Relaxed point defects in Rh2InGa (Fm-3m)

Each is one defect in a periodic cell, named by the atoms that it adds and removes. Nearby atoms may have rearranged, and its site needn't be the most stable one. Unless it was free, the lattice is the bulk crystal's, which may come from another functional.

One interstitial H atom (Ga8HIn8Rh16), relaxed in r2SCAN with the lattice free:
33
Lattice="-6.5318 0.0312 6.0982 0 6.1294 6.1293 0 6.067 -6.067" pbc="T T T"
In -3.225 6.085 -3.052
Rh -1.601 4.554 -1.525
Rh -1.596 7.618 -1.52
Ga -3.238 6.099 -0.001
In -3.225 9.15 0.013
Rh -1.601 1.545 1.483
Rh -4.86 4.584 1.514
Rh -1.658 4.584 1.514
Rh -4.899 7.643 1.515
Rh -1.601 7.623 1.544
Rh -1.64 10.682 1.545
Ga -3.238 3.07 3.028
In -3.275 6.116 3.046
Ga -6.516 6.122 3.051
Ga -3.262 9.168 3.059
Rh -4.804 1.551 4.547
Rh -4.899 4.585 4.573
Rh -1.601 4.614 4.553
Rh -4.903 7.649 4.578
Rh -1.696 7.649 4.578
Rh -4.899 10.713 4.584
Ga -6.516 3.15 6.147
In -6.516 6.127 6.1
Ga -3.262 6.13 6.097
Ga -6.516 9.176 6.106
In -3.275 9.181 6.111
In -6.516 12.201 6.156
Rh -4.842 4.615 7.612
Rh -4.899 7.654 7.642
In -6.516 3.103 9.124
Ga -6.516 6.08 9.077
In -6.516 9.226 9.13
H -6.516 7.68 10.677
